Relaxed surfaces of Nd4Si2O7Se3 (I41/amd)

Miller indices refer to the conventional cell with roughly a = 12.1 Å, c = 14.5 Å. A slab's termination, or an adsorbate's site, needn't be the most stable one. Unless it was free, the lattice is the bulk crystal's, which may come from another functional.

A (001) slab (32 Nd, 56 O, 24 Se and 16 Si atoms), relaxed in r2SCAN:
128
Lattice="12.1254 0 0 0 12.1254 0 0 0 29.9932" pbc="T T F"
Se 3.378 7.32 7.905
Se 8.748 7.32 7.905
O 4.483 4.33 8.426
O 7.643 4.33 8.426
O 4.154 1.462 8.468
O 7.972 1.462 8.468
Nd 6.063 6.138 8.758
Se 0 3.01 8.862
O 0 11.855 8.928
Nd 6.063 0.164 9.142
O 0 6.25 9.073
Si 4.505 2.916 9.159
Si 7.62 2.916 9.159
Se 6.063 9.416 9.245
O 0 9.047 9.28
Nd 2.135 5.231 9.49
Nd 9.99 5.231 9.49
Nd 1.982 0.96 9.628
Nd 10.143 0.96 9.628
O 6.063 2.625 9.735
Si 0 10.559 9.921
Si 0 7.564 10.015
Nd 3.254 8.959 10.216
Nd 8.871 8.959 10.216
O 3.274 3.028 10.263
O 8.851 3.028 10.263
O 1.475 10.746 10.653
O 10.65 10.746 10.653
O 1.431 7.433 10.819
O 10.694 7.433 10.819
Se 4.257 0.014 11.426
Se 7.868 0.014 11.426
Se 4.321 6.121 11.381
Se 7.804 6.121 11.381
O 1.387 1.379 11.896
O 10.738 1.379 11.896
O 1.413 4.704 11.903
O 10.713 4.704 11.903
Nd 3.156 3.071 12.588
Nd 8.969 3.071 12.588
O 3.326 9.086 12.608
O 8.799 9.086 12.608
Si 0 1.548 12.727
Si 0 4.54 12.686
O 6.063 9.046 12.991
Se 0 9.12 13.148
Se 6.063 3.065 13.172
Nd 2.086 7.003 13.173
Nd 10.039 7.003 13.173
Nd 2.089 11.157 13.169
Nd 10.036 11.157 13.169
O 0 3.046 13.388
Si 4.569 9.085 13.686
Si 7.556 9.085 13.686
Nd 6.063 0.153 13.821
O 0 0.303 13.789
O 0 5.77 13.781
Nd 6.063 5.966 13.793
O 4.396 10.52 14.431
O 7.729 10.52 14.431
O 4.362 7.664 14.454
O 7.763 7.664 14.454
Se 3.044 1.246 14.968
Se 9.081 1.246 14.968
Se 3.018 4.817 15.025
Se 9.107 4.817 15.025
O 1.701 10.524 15.539
O 10.425 10.524 15.539
O 1.667 7.668 15.562
O 10.459 7.668 15.562
Nd 0 0.097 16.2
O 6.063 0.293 16.212
O 6.063 5.759 16.204
Nd 0 5.909 16.172
Si 1.493 9.103 16.307
Si 10.632 9.103 16.307
O 6.063 3.017 16.606
Se 0 2.998 16.821
Nd 3.973 7.031 16.824
Nd 8.152 7.031 16.824
Se 6.063 9.068 16.846
Nd 3.977 11.185 16.821
Nd 8.149 11.185 16.821
O 0 9.142 17.002
Si 6.063 1.523 17.308
Si 6.063 4.515 17.266
Nd 2.907 2.992 17.405
Nd 9.219 2.992 17.405
O 2.737 9.102 17.385
O 9.389 9.102 17.385
O 4.65 1.359 18.09
O 7.475 1.359 18.09
O 4.675 4.683 18.097
O 7.45 4.683 18.097
Se 1.806 6.048 18.567
Se 10.32 6.048 18.567
Se 1.742 12.067 18.612
Se 10.384 12.067 18.612
O 4.632 10.755 19.174
O 7.494 10.755 19.174
O 4.587 7.442 19.34
O 7.538 7.442 19.34
O 2.788 3.034 19.73
O 9.337 3.034 19.73
Nd 2.809 9.229 19.777
Nd 9.317 9.229 19.777
Si 6.063 10.624 19.979
Si 6.063 7.629 20.072
O 0 3.438 20.258
Nd 4.081 5.103 20.365
Nd 8.045 5.103 20.365
Nd 3.927 0.832 20.503
Nd 8.198 0.832 20.503
Se 0 8.772 20.748
O 6.063 9.141 20.713
Si 1.558 3.146 20.834
Si 10.568 3.146 20.834
Nd 0 5.899 20.851
O 6.063 11.938 20.92
Se 6.063 3.053 21.132
O 6.063 6.333 21.066
Nd 0 12.05 21.236
O 1.909 4.601 21.525
O 10.216 4.601 21.525
O 1.58 1.732 21.567
O 10.545 1.732 21.567
Se 2.685 10.868 22.088
Se 9.44 10.868 22.088

A (101) slab (32 Nd, 56 O, 24 Se and 16 Si atoms), relaxed in r2SCAN:
128
Lattice="11.2197 0 0 4.6676 10.2027 0 0 0 34.1092" pbc="T T F"
Se 8.124 3.472 7.926
O 7.463 6.707 8.506
O 5.749 9.067 8.462
Se 11.887 3.761 8.773
Se 12.033 7.898 8.914
Se 4.331 2.535 9.008
Si 6.969 8.146 8.992
O 8.254 9.208 9.024
Nd 7.099 1.178 9.229
Nd 9.724 5.724 9.248
O 4.044 6.173 9.29
Nd 1.775 1.176 9.428
Nd 6.027 4.947 9.549
Nd 14.912 8.366 9.6
Si 8.927 9.353 10.525
Nd 2.509 5.128 10.564
O 5.629 0.019 10.7
O 11.221 0.382 10.746
O 8.683 0.113 10.768
O 8.224 4.969 10.884
O 6.903 2.754 11.002
Se 6.181 7.614 11.135
O 9.319 7.88 11.057
O 3.154 0.116 11.252
O 9.568 2.574 11.261
Si 9.875 0.969 11.484
Si 8.232 3.479 11.584
O 4.757 4.542 11.66
O 14.059 7.549 11.673
Nd 11.7 8.587 11.884
Nd 4.768 1.946 12.018
Se 11.2 5.66 12.269
Se 1.903 2.712 12.392
Nd 8.387 6.476 12.848
Nd 6.05 10.035 12.907
O 10.268 0.87 13.074
O 8.375 3.858 13.165
Si 4.851 4.934 13.236
Si 14.424 7.447 13.262
Se 7.048 0.868 13.587
O 3.557 5.881 13.582
O 6.183 5.67 13.808
O 9.989 8.316 13.78
O 3.812 0.558 13.923
O 4.416 8.364 13.852
Nd 10.65 3.243 13.953
O 4.83 3.467 13.986
O 13.067 8.022 13.983
O 7.47 8.417 14.188
Si 8.854 9.275 14.462
Nd 7.018 3.363 15.182
Nd 13.952 10.068 15.171
Nd 3.354 2.364 15.512
Nd 11.401 7.252 15.511
Nd 5.88 7.346 15.616
Se 0.924 0.588 15.71
O 9.25 2.332 15.682
Se 8.823 5.72 15.698
Se 12.579 4.539 15.841
O 9.295 9.403 16.044
O 5.581 1.672 16.416
O 11.864 9.529 16.471
Si 5.789 0.1 16.78
Se 5.141 4.805 17.037
Se 14.516 7.818 17.073
Si 9.2 2.321 17.33
O 7.792 3.094 17.639
O 9.408 0.748 17.693
O 10.362 3.22 18.065
Se 7.077 8.085 18.269
O 5.738 0.089 18.427
Se 2.845 1.832 18.399
Se 10.833 6.903 18.411
Nd 2.557 5.277 18.493
Nd 0.415 0.056 18.597
Nd 8.256 5.371 18.599
Nd 5.705 2.555 18.938
Nd 12.639 9.261 18.928
Si 10.803 3.348 19.647
O 12.187 4.206 19.922
O 6.589 4.601 20.126
O 14.826 9.156 20.123
O 11.177 1.862 20.186
Nd 9.006 9.38 20.156
O 4.021 4.259 20.257
O 9.667 4.307 20.33
O 13.473 6.954 20.301
Se 7.941 1.553 20.522
O 4.879 6.742 20.527
Si 5.232 5.176 20.847
Si 3.586 7.689 20.874
O 11.282 8.766 20.944
O 4.72 1.551 21.035
Nd 2.387 2.588 21.202
Nd 11.269 6.147 21.261
Se 6.533 9.911 21.717
Se 8.456 6.963 21.84
Nd 10.22 0.474 22.091
Nd 7.957 4.036 22.225
O 5.598 5.074 22.436
O 14.899 8.081 22.449
Si 11.424 9.144 22.525
Si 5.113 1.451 22.625
O 10.088 10.049 22.848
O 11.834 2.305 22.858
Se 13.475 5.009 22.974
O 10.337 4.743 23.052
O 12.753 9.869 23.107
O 11.433 7.654 23.225
O 6.306 2.308 23.341
O 3.768 2.039 23.363
O 9.36 2.402 23.409
Nd 5.927 7.495 23.545
Si 10.73 3.27 23.584
Nd 4.745 4.257 24.509
Nd 13.629 7.677 24.56
Nd 1.994 1.244 24.681
O 4.393 6.45 24.819
Nd 7.89 1.242 24.88
Nd 9.933 6.899 24.861
O 11.402 3.415 25.085
Si 12.687 4.477 25.118
Se 15.325 10.088 25.101
Se 7.624 4.725 25.196
Se 7.77 8.862 25.337
O 2.687 3.556 25.647
O 12.193 5.917 25.603
Se 11.533 9.151 26.184

A (110) slab (32 Nd, 56 O, 24 Se and 16 Si atoms), relaxed in r2SCAN:
128
Lattice="11.2197 0 0 -1.8845 11.0603 0 0 0 32.5246" pbc="T T F"
O 3.782 1.061 7.918
O 7.387 1.733 7.914
Nd 8.513 3.823 7.861
O 3.077 4.124 7.927
O 6.537 4.643 7.911
Nd 1.86 2.048 8.142
Se 3.979 7.478 8.328
Nd 5.108 2.891 8.554
Si 3.231 5.422 8.918
Se 9.387 6.231 8.931
Se -0.948 10.52 8.95
Si 7.415 1.048 9.355
Nd 1.923 10.317 9.583
Se 10.707 2.798 9.654
Nd 6.48 6.333 9.656
O 8.629 0.082 9.756
O 5.994 0.469 9.832
O 1.83 5.571 9.767
O 4.438 4.899 9.932
O 1.094 8.175 10.222
O 7.199 8.506 10.19
Se 7.232 3.14 10.636
Si 1.412 6.737 10.842
Se 3.304 1.963 10.864
Si 6.945 9.932 10.86
Nd -1.414 8.33 10.998
O 0.043 6.382 11.71
Nd 0.569 0.949 11.753
Nd 9.732 4.583 11.765
O 8.306 10.222 11.757
O 8.173 6.42 11.905
O 5.685 9.999 11.9
O 2.609 6.661 11.97
O 0.101 10.075 11.976
O 2.706 10.168 12.046
O 5.618 6.269 12.086
Nd 3.883 4.582 12.197
Nd 6.11 0.894 12.303
Nd 4.194 8.276 12.759
Si 6.974 6.562 12.981
Si 1.351 9.972 12.983
Se 1.234 3.607 13.101
Se 8.881 1.927 13.227
O 6.544 7.935 13.776
O 1.773 8.656 13.861
O 3.034 0.086 14.143
Nd 0.784 6.403 14.086
Se 9.749 8.262 14.107
Nd 7.582 10.209 14.11
O 7.237 5.498 14.229
O 0.375 0.518 14.255
Se 5.126 2.842 14.251
O 9.891 5.033 14.25
Se 3.694 6.324 14.94
Se 4.65 10.267 14.926
Si 1.74 0.367 15.125
Si 8.563 5.192 15.164
Nd 10.749 2.755 15.395
O 1.797 1.775 15.988
O 8.53 3.781 16.02
O 0.889 4.758 16.103
O 9.379 0.756 16.165
Nd 7.161 1.858 16.225
Nd 6.216 7.333 16.175
Nd 2.18 9.198 16.246
Nd 3.125 3.723 16.296
O -0.038 10.3 16.307
O 8.452 6.298 16.368
O 0.811 7.275 16.452
O 7.544 9.281 16.483
Nd -1.408 8.301 17.076
Si 0.778 5.863 17.307
Si 7.601 10.689 17.346
Se 4.691 0.789 17.545
Se 5.647 4.732 17.531
O 2.104 5.557 18.242
O -0.55 6.023 18.221
Se 4.215 8.214 18.22
O 8.966 10.537 18.216
O 6.307 10.97 18.328
Nd 1.759 0.847 18.361
Se -0.408 2.794 18.364
Nd 8.557 4.653 18.385
O 7.568 2.4 18.61
O 2.797 3.12 18.695
Se 0.46 9.129 19.244
Se 8.107 7.449 19.37
Si 7.99 1.084 19.488
Si 2.367 4.493 19.49
Nd 5.147 2.78 19.712
Nd 3.231 10.162 20.168
Nd 5.458 6.474 20.274
O 6.635 0.888 20.425
O 3.723 4.787 20.385
O 9.24 0.981 20.496
O 6.732 4.395 20.502
O 3.656 1.057 20.571
O 1.168 4.636 20.566
O 1.035 0.833 20.714
Nd -0.391 6.473 20.706
Nd 8.772 10.107 20.718
O 9.298 4.674 20.762
Nd -0.465 2.726 21.473
Si 2.396 1.124 21.611
Si 7.929 4.319 21.629
Se 6.037 9.093 21.608
Se 2.109 7.916 21.835
O 8.247 2.881 22.249
O 2.142 2.55 22.281
O 4.903 6.157 22.54
O 3.347 10.587 22.639
O 7.511 5.485 22.704
O 0.712 10.974 22.715
Nd 2.861 4.723 22.815
Se -1.366 8.258 22.817
Nd 7.418 0.739 22.888
Si 1.926 10.008 23.116
Se 10.289 0.536 23.521
Se -0.046 4.825 23.54
Si 6.11 5.634 23.553
Nd 4.233 8.165 23.918
Se 5.362 3.578 24.143
Nd 7.481 9.008 24.329
O 6.264 6.932 24.544
O 2.804 6.413 24.56
Nd 0.828 7.233 24.611
O 1.954 9.323 24.557
O 5.559 9.995 24.553

A (211) slab (48 Nd, 84 O, 36 Se and 24 Si atoms), relaxed in r2SCAN:
192
Lattice="11.2197 0 0 2.783 18.6749 0 0 0 30.2737" pbc="T T F"
Se 5.791 0.344 6.923
Se 3.524 13.573 7.893
O 8.79 2.646 7.983
Nd 12.129 12.346 8.052
Se 1.567 9.561 8.204
O 11.276 16.769 8.246
O 7.259 12.373 8.304
Se 11.222 0.202 8.399
Nd 11.751 6.888 8.449
Si 8.836 4.076 8.551
O 9.992 11.807 8.602
O 7.604 16.243 8.581
Nd 8.206 0.347 8.688
Se 9.032 7.969 8.71
Si 7.765 17.886 8.651
O 2.881 2.515 8.794
O 10.24 4.805 8.811
Nd 13.349 16.114 8.794
Nd 6.241 7.005 8.87
O 7.558 4.85 9.068
O 1.955 5.222 9.138
Nd 6.285 14.314 9.054
O 4.647 5.435 9.238
Si 8.537 12.192 9.238
O 6.428 18.582 9.313
Nd 0.733 2.942 9.374
Se 5.309 9.549 9.397
O 11.884 14.289 9.497
Nd 9.793 15.725 9.694
O 8.986 18.052 9.779
Si 3.316 1.406 9.852
O 8.565 13.682 9.977
Si 3.256 5.478 10.088
O 12.24 11.979 10.405
Nd 10.685 9.997 10.502
O 11.574 7.426 10.64
O 8.518 11.161 10.572
Nd 5.946 3.76 10.706
O 2.997 7.008 10.728
Se 4.377 16.235 10.712
O 4.575 1.847 10.82
O 10.152 1.997 10.82
O 1.994 1.471 10.894
Nd 3.263 11.012 10.878
O 7.521 1.817 10.981
Si 11.977 13.531 10.951
Nd 9.457 6.122 11.135
Se 11.636 17.42 11.298
O 3.664 4.592 11.423
Si 1.73 7.705 11.502
Se 5.607 12.718 11.51
Nd 0.27 0.033 11.612
O 1.738 9.34 11.58
Si 8.874 2.445 11.687
Se 6.567 6.617 11.707
Nd 7.111 9.643 11.712
O 8.445 4.034 11.805
O 10.697 14.101 11.753
O 2.087 13.857 11.854
Nd 6.006 0.204 11.966
Se 11.737 4.482 11.963
O 9.369 8.518 12.048
Se 8.134 15.995 12.186
Nd 8.521 13.075 12.362
Nd 2.704 2.696 12.869
O 1.835 7.246 13.055
Se 10.722 11.264 13.172
O 2.794 11.759 13.235
O 9.139 1.99 13.274
Se 4.621 9.184 13.294
Nd 5.412 15.627 13.329
Nd 4.064 6.204 13.391
Si 2.414 13.34 13.381
O 9.425 6.435 13.513
Se 6.181 18.554 13.469
O 0.57 1.59 13.601
Se 5.614 3.13 13.58
Si 9.489 8.086 13.632
O 7.49 11.157 13.581
Nd 10.975 15.704 13.62
Nd 1.756 9.634 14.111
O 3.775 13.983 14.053
Se 13.661 17.028 14.069
Si 10.428 2.138 14.299
Nd 8.094 4.602 14.325
O 6.824 13.824 14.345
O 8.188 8.784 14.355
Nd 5.135 11.967 14.423
O 12.458 13.831 14.395
O 10.823 8.322 14.52
O 9.38 14.128 14.474
O 2.723 4.628 14.553
Nd 11.691 5.804 14.615
Se 9.863 18.259 14.734
O 10.333 3.679 14.844
Si 7.885 10.305 14.918
O 2.772 2.241 15.429
Si 8.002 14.29 15.355
Se 6.024 6.336 15.54
Nd 1.413 0.116 15.658
O 10.381 1.292 15.721
O 6.507 10.467 15.8
O 5.064 16.273 15.754
Nd 5.01 1.318 15.949
O 3.429 10.764 15.879
O 9.064 10.771 15.928
Nd 10.752 12.628 15.851
O 7.699 15.811 15.919
Si 2.676 3.782 15.975
Se 2.226 7.567 16.205
O 12.112 10.611 16.221
Nd 2.911 14.961 16.163
Si 6.399 16.509 16.642
Se 7.49 2.79 16.693
O 1.314 4.33 16.672
Nd 4.913 8.891 16.653
O 8.397 13.438 16.693
Se 9.706 6.041 16.804
O 6.462 18.16 16.76
Nd 10.475 8.968 16.945
Si 2.253 11.255 16.892
Nd 11.823 18.391 16.883
O 3.965 3.93 17
O 13.093 12.836 17.039
Se 11.266 15.411 16.98
Se 5.165 13.331 17.102
O 2.833 17.349 17.219
Nd 10.4 3.224 17.405
Nd 7.366 11.52 17.912
Se 7.753 8.6 18.087
O 6.518 16.077 18.226
Se 1.367 1.438 18.311
Nd 7.098 5.716 18.308
O 2.581 10.738 18.42
O 4.659 1.886 18.469
O 5.19 10.494 18.521
Si 4.231 3.475 18.586
Nd 8.776 14.952 18.562
Se 9.32 17.978 18.567
Nd 1.615 5.887 18.662
O 2.93 15.255 18.693
Se 10.28 11.877 18.764
Si 2.937 16.89 18.772
O 9.44 1.328 18.851
Se 4.252 7.175 18.975
Nd 6.431 18.473 19.139
O 5.583 4.103 19.292
Si 3.911 11.064 19.322
O 11.11 4.449 19.379
Nd 12.624 13.582 19.396
O 2.952 3.923 19.454
O 8.529 4.073 19.454
O 12.89 17.587 19.545
Nd 7.158 2.16 19.568
Se 11.51 8.36 19.562
O 4.313 17.169 19.633
O 7.369 13.434 19.701
Nd 5.203 14.598 19.772
O 3.647 12.616 19.869
Si 9.848 0.442 20.185
O 7.322 10.913 20.297
Si 9.788 4.514 20.422
O 6.901 6.543 20.495
Nd 6.095 8.87 20.58
O 4.003 10.306 20.777
Nd 1.152 2.978 20.9
Se 10.578 15.046 20.877
O 8.457 0.485 21.035
O 9.459 6.013 20.96
Si 7.35 12.403 21.035
O 11.149 0.698 21.136
O 5.546 1.07 21.205
Nd 9.602 10.281 21.219
Nd 9.646 17.59 21.404
O 2.864 1.115 21.463
O 10.223 3.405 21.479
Nd 2.538 8.481 21.479
Nd 4.898 5.573 21.585
Si 8.122 6.709 21.623
Se 6.855 16.626 21.564
Si 4.268 1.844 21.722
O 8.284 8.351 21.693
O 5.896 12.787 21.671
Nd 4.136 17.707 21.824
Se 1.882 5.718 21.875
O 4.612 7.826 22.028
O 8.628 12.222 21.97
Se 3.1 15.034 22.07
Nd 3.759 12.249 22.222
O 4.314 3.274 22.291
Se 12.363 11.021 22.381
Se 7.313 5.576 23.351

A (210) slab (64 Nd, 112 O, 48 Se and 32 Si atoms), relaxed in r2SCAN with the first 104 atoms held:
256
Lattice="14.4732 0 0 0 27.1132 0 0 0 26.347" pbc="T T F"
O 6.639 6.311 11.145
Si 8.596 9.499 11.145
O 0.597 19.868 11.145
Si 13.114 23.055 11.145
O 11.452 5.935 11.271
O 7.834 13.009 11.305
O 10.257 19.492 11.271
O 13.876 26.566 11.305
Se 7.237 0.794 11.585
O 13.308 4.198 11.556
Se 0 14.351 11.585
O 8.402 17.755 11.556
Nd 12.664 1.777 11.727
Nd 1.216 4.12 11.712
Nd 9.046 15.334 11.727
Nd 6.02 17.676 11.712
O 1.601 10.845 11.818
Se 5.427 10.845 11.818
O 9.254 10.845 11.818
Se 12.664 10.845 11.818
Se 1.809 24.402 11.818
O 5.635 24.402 11.818
Se 9.046 24.402 11.818
O 12.456 24.402 11.818
Nd 6.02 4.014 11.924
Nd 9.046 6.357 11.909
Nd 1.216 17.571 11.924
Nd 12.664 19.913 11.909
O 8.402 3.936 12.08
Se 0 7.339 12.051
O 13.308 17.492 12.08
Se 7.237 20.896 12.051
O 7.834 8.681 12.33
O 13.876 22.238 12.33
O 10.257 2.199 12.365
O 11.452 15.755 12.365
O 0.597 1.823 12.49
Si 8.596 12.192 12.491
O 6.639 15.38 12.49
Si 13.114 25.748 12.491
Se 3.618 5.656 12.612
Se 3.618 19.212 12.612
O 3.021 8.806 12.706
O 4.216 22.363 12.706
Nd 5.427 8.043 12.752
Nd 1.809 21.599 12.752
O 9.69 13.294 13.042
O 12.02 26.851 13.042
Nd 12.071 13.451 13.121
Nd 9.638 27.007 13.121
Nd 4.835 0.106 13.226
Si 9.496 3.385 13.183
Si 2.259 10.172 13.164
Nd 2.402 13.662 13.226
Si 12.214 16.941 13.183
Si 4.978 23.729 13.164
O 2.453 0.262 13.305
O 4.783 13.819 13.305
O 10.257 4.75 13.641
Nd 12.664 5.514 13.595
O 11.452 18.307 13.641
Nd 9.046 19.07 13.595
Se 10.855 7.901 13.735
Se 10.855 21.457 13.735
Si 1.359 1.365 13.856
O 7.834 11.734 13.857
Si 5.877 14.921 13.856
O 13.876 25.29 13.857
O 0.597 4.875 14.016
O 3.021 11.358 13.982
O 6.639 18.432 14.016
O 4.216 24.915 13.982
Se 7.237 6.217 14.296
O 1.165 9.621 14.267
Se 0 19.774 14.296
O 6.071 23.177 14.267
Nd 1.809 7.2 14.438
Nd 13.257 9.542 14.423
Nd 5.427 20.756 14.438
Nd 8.453 23.099 14.423
O 2.017 2.711 14.529
Se 5.427 2.711 14.529
O 8.838 2.711 14.529
Se 12.664 2.711 14.529
Se 1.809 16.268 14.529
O 5.22 16.268 14.529
Se 9.046 16.268 14.529
O 12.872 16.268 14.529
Nd 8.453 9.437 14.635
Nd 5.427 11.779 14.62
Nd 13.257 22.993 14.635
Nd 1.809 25.336 14.62
O 6.071 9.358 14.791
Se 0 12.762 14.762
O 1.165 22.915 14.791
Se 7.237 26.319 14.762
O 0.597 0.547 15.042
O 6.639 14.104 15.042
O 4.216 7.621 15.076
O 3.021 21.178 15.076
Si 1.359 4.058 15.202
O 13.876 7.246 15.202
Si 5.877 17.614 15.202
O 7.834 20.802 15.202
Se 9.337 10.572 6.928
Se 12.372 24.128 6.928
O 5.138 3.134 7.803
O 2.099 16.691 7.803
Se 8.275 4.839 7.872
Se 13.435 18.396 7.872
Nd 2.769 2.871 8.226
Nd 8.885 8.197 8.242
Nd 4.467 16.427 8.226
Nd 12.825 21.753 8.242
Si 12.637 6.823 8.423
Se 14.047 8.463 8.385
Si 9.073 20.38 8.423
Se 7.662 22.02 8.385
Si 6.199 4.121 8.532
O 11.141 7.308 8.457
Si 1.037 17.678 8.532
O 10.569 20.865 8.457
O 3.308 0.829 8.598
O 7.832 0.855 8.562
O 3.929 14.385 8.598
O 13.878 14.411 8.562
O 6.655 7.801 8.759
O 0.582 21.358 8.759
O 6.074 12.105 8.93
O 1.162 25.662 8.93
O 5.353 5.445 9.049
Nd 8.272 12.359 8.991
O 1.883 19.002 9.049
Nd 13.438 25.916 8.991
O 12.885 5.401 9.097
O 8.825 18.958 9.097
Nd 5.512 0.972 9.219
Se 0.055 1.952 9.179
Se 1.896 5.515 9.216
Nd 5.454 10.009 9.201
Nd 13.345 12.454 9.243
Nd 1.725 14.528 9.219
Se 7.182 15.508 9.179
Se 5.341 19.071 9.216
Nd 1.783 23.566 9.201
Nd 8.365 26.011 9.243
O 1.104 12.03 9.375
O 6.133 25.587 9.375
O 3.032 10.23 9.674
O 4.205 23.786 9.674
O 6.649 3.241 9.845
Si 5.868 6.808 9.768
O 7.869 9.972 9.781
O 0.588 16.797 9.845
Si 1.369 20.365 9.768
O 13.84 23.529 9.781
Se 10.864 0.122 9.918
Nd 9.033 2.509 9.886
Se 10.846 13.679 9.918
Nd 12.676 16.065 9.886
O 11.226 3.488 10.11
O 10.484 17.045 10.11
O 4.676 7.802 10.325
O 2.561 21.359 10.325
Si 2.239 11.477 10.403
Si 4.998 25.033 10.403
Si 12.177 4.704 10.457
Nd 2.355 8.054 10.46
Si 9.533 18.261 10.457
Nd 4.882 21.61 10.46
Nd 1.919 0.063 10.585
O 9.654 8.365 10.56
Nd 5.318 13.619 10.585
O 12.056 21.921 10.56
Nd 11.981 8.339 10.896
O 3.001 12.835 10.897
Nd 9.729 21.896 10.896
O 4.235 26.392 10.897
Se 3.666 2.504 11.129
Se 3.571 16.06 11.129
Se 10.903 11.053 15.218
Se 10.807 24.61 15.218
O 10.238 0.721 15.45
Nd 4.744 5.218 15.451
O 11.472 14.278 15.45
Nd 2.492 18.774 15.451
O 2.417 5.192 15.787
Nd 9.156 13.494 15.762
O 4.819 18.748 15.787
Nd 12.554 27.05 15.762
Si 9.475 2.08 15.944
Nd 9.591 5.503 15.887
Si 4.941 8.852 15.89
Si 12.234 15.637 15.944
Nd 12.119 19.06 15.887
Si 2.296 22.409 15.89
O 11.913 5.754 16.022
O 9.797 19.311 16.022
O 3.99 10.068 16.237
O 3.247 23.625 16.237
Se 3.628 13.435 16.429
Se 3.609 26.991 16.429
O 13.885 10.316 16.502
Nd 1.797 11.048 16.461
O 7.824 23.872 16.502
Nd 5.44 24.605 16.461
O 0.633 3.584 16.566
Si 13.104 6.748 16.579
O 6.604 17.141 16.566
Si 8.605 20.305 16.579
O 10.268 3.327 16.673
O 11.442 16.884 16.673
O 8.341 1.527 16.972
O 13.369 15.083 16.972
Nd 6.108 1.102 17.104
Nd 12.69 3.548 17.146
Se 9.132 8.042 17.131
Nd 12.749 12.585 17.128
Nd 1.128 14.659 17.104
Nd 9.02 17.104 17.146
Se 12.578 21.599 17.131
Nd 8.961 26.142 17.128
O 5.648 8.156 17.25
Se 7.291 11.605 17.168
O 1.589 21.712 17.25
Se 14.419 25.161 17.168
O 12.59 8.111 17.298
O 9.12 21.668 17.298
Nd 1.035 1.197 17.356
O 13.311 1.451 17.417
Nd 6.201 14.754 17.356
O 8.399 15.008 17.417
O 13.892 5.755 17.588
O 7.818 19.312 17.588
O 10.544 12.728 17.749
O 11.166 26.284 17.749
Si 13.436 9.436 17.815
O 0.595 12.702 17.785
Si 8.274 22.992 17.815
O 6.641 26.258 17.785
O 3.904 6.248 17.89
Si 5.4 6.734 17.923
O 3.333 19.805 17.89
Si 1.836 20.29 17.923
Se 6.811 5.093 17.962
Se 0.426 18.65 17.962
Nd 1.649 5.36 18.105
Nd 10.006 10.686 18.121
Nd 5.588 18.916 18.105
Nd 11.704 24.242 18.121
Se 1.038 8.717 18.475
O 12.375 10.422 18.544
Se 6.198 22.274 18.475
O 9.335 23.979 18.544
Se 2.101 2.985 19.419
Se 5.136 16.541 19.419
